Relaxed structures from a DFT study of the etch step *NiF + *F → NiF2(g) (the Ni is an adatom, and takes F from the terrace) on NiAl(110) with 1.1 F per nm² on its terrace

They can include metastable forms and reference structures, such as a clean host or a free molecule. Learned potentials proposed many of the starting structures, and made any amorphous part.

A slab (Al32F2Ni33), relaxed in r2SCAN+rVV10 with the first 32 atoms held:
67
Lattice="11.4299 0 0 -5.7149 8.0822 0 0 0 20" pbc="T T F"
Al 1.429 0 6
Al 4.286 0 6
Al 7.144 0 6
Al 10.001 0 6
Ni 0 2.021 6
Ni 2.857 2.021 6
Ni 5.715 2.021 6
Ni 8.572 2.021 6
Al -1.429 4.041 6
Al 1.429 4.041 6
Al 4.286 4.041 6
Al 7.144 4.041 6
Ni -2.857 6.062 6
Ni 0 6.062 6
Ni 2.857 6.062 6
Ni 5.715 6.062 6
Ni 0 0 8.021
Ni 2.857 0 8.021
Ni 5.715 0 8.021
Ni 8.572 0 8.021
Al -1.429 2.021 8.021
Al 1.429 2.021 8.021
Al 4.286 2.021 8.021
Al 7.144 2.021 8.021
Ni -2.857 4.041 8.021
Ni 0 4.041 8.021
Ni 2.858 4.041 8.021
Ni 5.715 4.041 8.021
Al -4.286 6.062 8.021
Al -1.429 6.062 8.021
Al 1.429 6.062 8.021
Al 4.286 6.062 8.021
Al 1.429 0.006 10.019
Al 4.292 0.008 10.029
Al 9.999 0.004 10.015
Ni 5.731 2.021 9.988
Ni 8.552 2.005 9.988
Al -1.466 4.032 9.983
Al 4.313 4.042 9.994
Al 7.142 4.052 10.006
Ni 2.852 6.056 10.023
Ni 5.723 6.074 9.993
Al 1.428 8.062 10.019
Ni 0.025 2.028 10.054
Ni 2.838 2.038 10.054
Al 1.434 4.047 10.113
Ni -2.834 6.074 10.055
Ni -0.024 6.053 10.074
Ni -0.01 0.018 11.905
Ni 2.85 0.012 11.897
Ni -0.208 4.029 11.9
Ni 5.753 4.044 11.916
Ni 8.524 4.049 11.903
Ni 0.02 8.074 11.903
Ni 2.863 8.078 11.911
Ni 3.069 4.029 11.951
Al 4.339 1.994 12.121
Al 7.146 2.008 12.13
Al 9.947 2.009 12.119
Al 4.318 6.084 12.133
Al 7.122 6.085 12.124
Al 1.455 6.063 12.175
Al 1.427 2.001 12.359
Al -1.449 6.072 12.478
Ni 1.394 4.177 13.541
F 1.398 2.25 14.111
F -1.433 6.128 14.158

A slab (Al32F2Ni33), relaxed in r2SCAN+rVV10 with the first 32 atoms held:
67
Lattice="11.4299 0 0 -5.7149 8.0822 0 0 0 20" pbc="T T F"
Al 1.429 0 6
Al 4.286 0 6
Al 7.144 0 6
Al 10.001 0 6
Ni 0 2.021 6
Ni 2.857 2.021 6
Ni 5.715 2.021 6
Ni 8.572 2.021 6
Al -1.429 4.041 6
Al 1.429 4.041 6
Al 4.286 4.041 6
Al 7.144 4.041 6
Ni -2.857 6.062 6
Ni 0 6.062 6
Ni 2.857 6.062 6
Ni 5.715 6.062 6
Ni 0 0 8.021
Ni 2.857 0 8.021
Ni 5.715 0 8.021
Ni 8.572 0 8.021
Al -1.429 2.021 8.021
Al 1.429 2.021 8.021
Al 4.286 2.021 8.021
Al 7.144 2.021 8.021
Ni -2.857 4.041 8.021
Ni 0 4.041 8.021
Ni 2.858 4.041 8.021
Ni 5.715 4.041 8.021
Al -4.286 6.062 8.021
Al -1.429 6.062 8.021
Al 1.429 6.062 8.021
Al 4.286 6.062 8.021
Al 1.431 0.016 10.017
Al 4.29 0.003 10.011
Ni 5.724 2.012 9.985
Al -1.462 4.048 9.987
Al 4.314 4.042 9.989
Al 7.142 4.04 10.002
Ni 2.848 6.049 10.018
Ni -2.87 6.08 9.99
Ni 0.01 6.061 10.019
Ni 5.727 6.065 9.989
Al 1.425 8.073 10.01
Al 4.285 8.081 10.035
Ni -0.009 2.032 10.134
Ni 2.838 2.033 10.064
Ni 8.591 2.011 10.061
Al 1.431 4.038 10.12
Ni 0.028 0.001 11.896
Ni 2.881 0.003 11.902
Ni -0.213 4.044 11.916
Ni 3.082 4.044 11.946
Ni 5.752 4.057 11.914
Ni 8.518 4.054 11.9
Ni -0.002 8.066 11.91
Ni 2.813 8.063 11.893
Al 4.343 2.003 12.119
Al 7.112 2.013 12.111
Al -4.283 6.085 12.136
Al -1.461 6.075 12.135
Al 4.319 6.095 12.125
Al 1.424 6.053 12.193
Al 1.464 1.993 12.331
Al 9.947 2.009 12.399
Ni 1.408 4.143 13.535
F 9.87 1.879 14.072
F 1.48 2.224 14.083

A slab (Al32F2Ni33, net moment 1.3 μB), relaxed in r2SCAN+rVV10 with the first 32 atoms held:
67
Lattice="11.4299 0 0 -5.7149 8.0822 0 0 0 20" pbc="T T F"
Al 1.429 0 6
Al 4.286 0 6
Al 7.144 0 6
Al 10.001 0 6
Ni 0 2.021 6
Ni 2.857 2.021 6
Ni 5.715 2.021 6
Ni 8.572 2.021 6
Al -1.429 4.041 6
Al 1.429 4.041 6
Al 4.286 4.041 6
Al 7.144 4.041 6
Ni -2.857 6.062 6
Ni 0 6.062 6
Ni 2.857 6.062 6
Ni 5.715 6.062 6
Ni 0 0 8.021
Ni 2.857 0 8.021
Ni 5.715 0 8.021
Ni 8.572 0 8.021
Al -1.429 2.021 8.021
Al 1.429 2.021 8.021
Al 4.286 2.021 8.021
Al 7.144 2.021 8.021
Ni -2.857 4.041 8.021
Ni 0 4.041 8.021
Ni 2.858 4.041 8.021
Ni 5.715 4.041 8.021
Al -4.286 6.062 8.021
Al -1.429 6.062 8.021
Al 1.429 6.062 8.021
Al 4.286 6.062 8.021
Al 4.288 0.008 10.028
Al 10.002 0.005 10.013
Ni 5.725 2.024 9.989
Ni 8.558 2.009 9.99
Al -1.454 4.033 10.008
Al 4.302 4.04 10.009
Al 7.141 4.048 10.015
Al 1.437 4.052 10.049
Ni 2.852 6.062 10.02
Ni 5.718 6.067 9.994
Al -4.288 8.081 10.023
Al 1.429 8.073 10.019
Ni 0.029 2.027 10.052
Ni 2.833 2.035 10.053
Ni -2.832 6.067 10.06
Ni -0.021 6.06 10.073
Ni 5.732 0.002 11.899
Ni 8.586 0.005 11.91
Ni 11.415 0.001 11.909
Ni -0.085 4.003 11.884
Ni 2.96 4.016 11.931
Ni 5.732 4.039 11.921
Ni 8.533 4.04 11.908
Ni -2.867 8.078 11.899
Al 4.32 1.998 12.112
Al 7.144 2.013 12.128
Al 9.967 2.016 12.112
Al 4.301 6.066 12.122
Al 7.118 6.072 12.125
Al 1.456 6.087 12.162
Al 1.429 1.953 12.398
Al -1.427 6.053 12.429
Ni 1.387 4.238 13.653
F 1.402 2.26 14.141
F -1.421 6.085 14.113

A slab (Al32F2Ni33, net moment 1.1 μB), relaxed in r2SCAN+rVV10 with the first 32 atoms held:
67
Lattice="11.4299 0 0 -5.7149 8.0822 0 0 0 20" pbc="T T F"
Al 1.429 0 6
Al 4.286 0 6
Al 7.144 0 6
Al 10.001 0 6
Ni 0 2.021 6
Ni 2.857 2.021 6
Ni 5.715 2.021 6
Ni 8.572 2.021 6
Al -1.429 4.041 6
Al 1.429 4.041 6
Al 4.286 4.041 6
Al 7.144 4.041 6
Ni -2.857 6.062 6
Ni 0 6.062 6
Ni 2.857 6.062 6
Ni 5.715 6.062 6
Ni 0 0 8.021
Ni 2.857 0 8.021
Ni 5.715 0 8.021
Ni 8.572 0 8.021
Al -1.429 2.021 8.021
Al 1.429 2.021 8.021
Al 4.286 2.021 8.021
Al 7.144 2.021 8.021
Ni -2.857 4.041 8.021
Ni 0 4.041 8.021
Ni 2.858 4.041 8.021
Ni 5.715 4.041 8.021
Al -4.286 6.062 8.021
Al -1.429 6.062 8.021
Al 1.429 6.062 8.021
Al 4.286 6.062 8.021
Al 1.429 0 10.007
Al 7.144 0 10.007
Al 10.001 0.002 10.037
Ni -0.001 2.021 9.998
Ni 2.877 2.022 10.048
Ni 5.696 2.022 10.049
Ni 8.573 2.021 9.998
Al -1.429 4.041 10.024
Al 1.419 4.041 10.019
Al 4.286 4.041 10.05
Al 7.153 4.041 10.019
Ni -2.856 6.061 9.998
Ni -0.001 6.061 9.998
Ni 2.877 6.06 10.048
Ni 5.696 6.06 10.048
Al -1.429 8.08 10.037
Ni 0.028 0.002 11.909
Ni 8.544 0.002 11.909
Ni -2.835 4.041 11.927
Ni -0.023 4.041 11.927
Ni 2.818 4.041 11.923
Ni 5.756 4.041 11.923
Ni -2.886 8.08 11.909
Ni 0.029 8.08 11.909
Al 1.407 2.028 12.117
Al 7.166 2.028 12.117
Al 10.001 2.005 12.126
Al -4.264 6.054 12.117
Al -1.429 6.078 12.126
Al 1.407 6.054 12.117
Al 4.286 1.974 12.337
Al 4.286 6.108 12.336
Ni 4.287 4.041 13.888
F 4.287 2.137 14.127
F 4.285 5.945 14.126

A slab (Al32F2Ni33, net moment 1.2 μB), relaxed in r2SCAN+rVV10 with the first 32 atoms held:
67
Lattice="11.4299 0 0 -5.7149 8.0822 0 0 0 20" pbc="T T F"
Al 1.429 0 6
Al 4.286 0 6
Al 7.144 0 6
Al 10.001 0 6
Ni 0 2.021 6
Ni 2.857 2.021 6
Ni 5.715 2.021 6
Ni 8.572 2.021 6
Al -1.429 4.041 6
Al 1.429 4.041 6
Al 4.286 4.041 6
Al 7.144 4.041 6
Ni -2.857 6.062 6
Ni 0 6.062 6
Ni 2.857 6.062 6
Ni 5.715 6.062 6
Ni 0 0 8.021
Ni 2.857 0 8.021
Ni 5.715 0 8.021
Ni 8.572 0 8.021
Al -1.429 2.021 8.021
Al 1.429 2.021 8.021
Al 4.286 2.021 8.021
Al 7.144 2.021 8.021
Ni -2.857 4.041 8.021
Ni 0 4.041 8.021
Ni 2.858 4.041 8.021
Ni 5.715 4.041 8.021
Al -4.286 6.062 8.021
Al -1.429 6.062 8.021
Al 1.429 6.062 8.021
Al 4.286 6.062 8.021
Al 4.28 0.009 10.033
Al 10.013 0.004 10.026
Ni 0.03 2.017 10.022
Ni 5.713 2.024 10.002
Ni 8.555 2.007 9.994
Al -1.471 4.031 9.984
Al 4.289 4.043 10.042
Al 7.137 4.044 10.024
Al 1.457 4.055 10
Ni -2.84 6.063 10.038
Ni 2.866 6.071 10.009
Ni 5.732 6.066 10.012
Al -4.272 8.08 10.043
Al 1.421 8.073 10.028
Ni 2.832 2.03 10.066
Ni -0.037 6.057 10.061
Ni -0.037 3.955 11.77
Ni 0.021 0.012 11.931
Ni 8.583 0.006 11.916
Ni 5.733 4.047 11.937
Ni 8.557 4.047 11.911
Ni 2.856 4.054 11.944
Ni -0.011 8.075 11.912
Ni -2.834 8.072 11.954
Al 4.306 2.022 12.129
Al 7.142 2.015 12.125
Al 9.98 2.011 12.095
Al 1.47 6.068 12.118
Al 4.309 6.07 12.118
Al -4.271 6.07 12.151
Al 1.434 2.004 12.445
Al -1.383 6.025 12.453
Ni 0.756 4.439 13.855
F 1.386 2.543 14.15
F -0.815 5.713 14.124

A slab (Al32F2Ni33, net moment 1.2 μB), relaxed in r2SCAN+rVV10 with the first 32 atoms held:
67
Lattice="11.4299 0 0 -5.7149 8.0822 0 0 0 20" pbc="T T F"
Al 1.429 0 6
Al 4.286 0 6
Al 7.144 0 6
Al 10.001 0 6
Ni 0 2.021 6
Ni 2.857 2.021 6
Ni 5.715 2.021 6
Ni 8.572 2.021 6
Al -1.429 4.041 6
Al 1.429 4.041 6
Al 4.286 4.041 6
Al 7.144 4.041 6
Ni -2.857 6.062 6
Ni 0 6.062 6
Ni 2.857 6.062 6
Ni 5.715 6.062 6
Ni 0 0 8.021
Ni 2.857 0 8.021
Ni 5.715 0 8.021
Ni 8.572 0 8.021
Al -1.429 2.021 8.021
Al 1.429 2.021 8.021
Al 4.286 2.021 8.021
Al 7.144 2.021 8.021
Ni -2.857 4.041 8.021
Ni 0 4.041 8.021
Ni 2.858 4.041 8.021
Ni 5.715 4.041 8.021
Al -4.286 6.062 8.021
Al -1.429 6.062 8.021
Al 1.429 6.062 8.021
Al 4.286 6.062 8.021
Al 4.293 0.009 10.028
Al 9.987 0.003 10.044
Ni -0.018 2.017 10.012
Ni 2.848 2.011 10.007
Ni 8.555 2.019 10.039
Al -1.423 4.039 10.023
Al 1.428 4.04 10.044
Al 4.258 4.027 9.997
Al 7.186 4.052 9.985
Ni -2.841 6.075 9.994
Ni 0.003 6.058 10.002
Ni 5.684 6.066 10.021
Al -4.299 8.079 10.026
Al 1.436 8.073 10.033
Ni 5.753 2.025 10.064
Ni 2.884 6.052 10.066
Ni 5.746 4.129 11.769
Ni 5.726 0.007 11.912
Ni -2.842 4.036 11.911
Ni -0.02 4.035 11.936
Ni 2.868 4.029 11.945
Ni -2.869 8.076 11.916
Ni 5.694 8.071 11.932
Ni 8.549 0.01 11.955
Al 1.407 2.014 12.118
Al 4.244 2.011 12.115
Al -4.266 6.071 12.095
Al -1.428 6.068 12.125
Al 1.411 6.059 12.129
Al 9.986 2.012 12.151
Al 7.097 2.059 12.448
Al 4.281 6.079 12.452
Ni 4.948 3.653 13.853
F 6.514 2.37 14.116
F 4.338 5.55 14.16
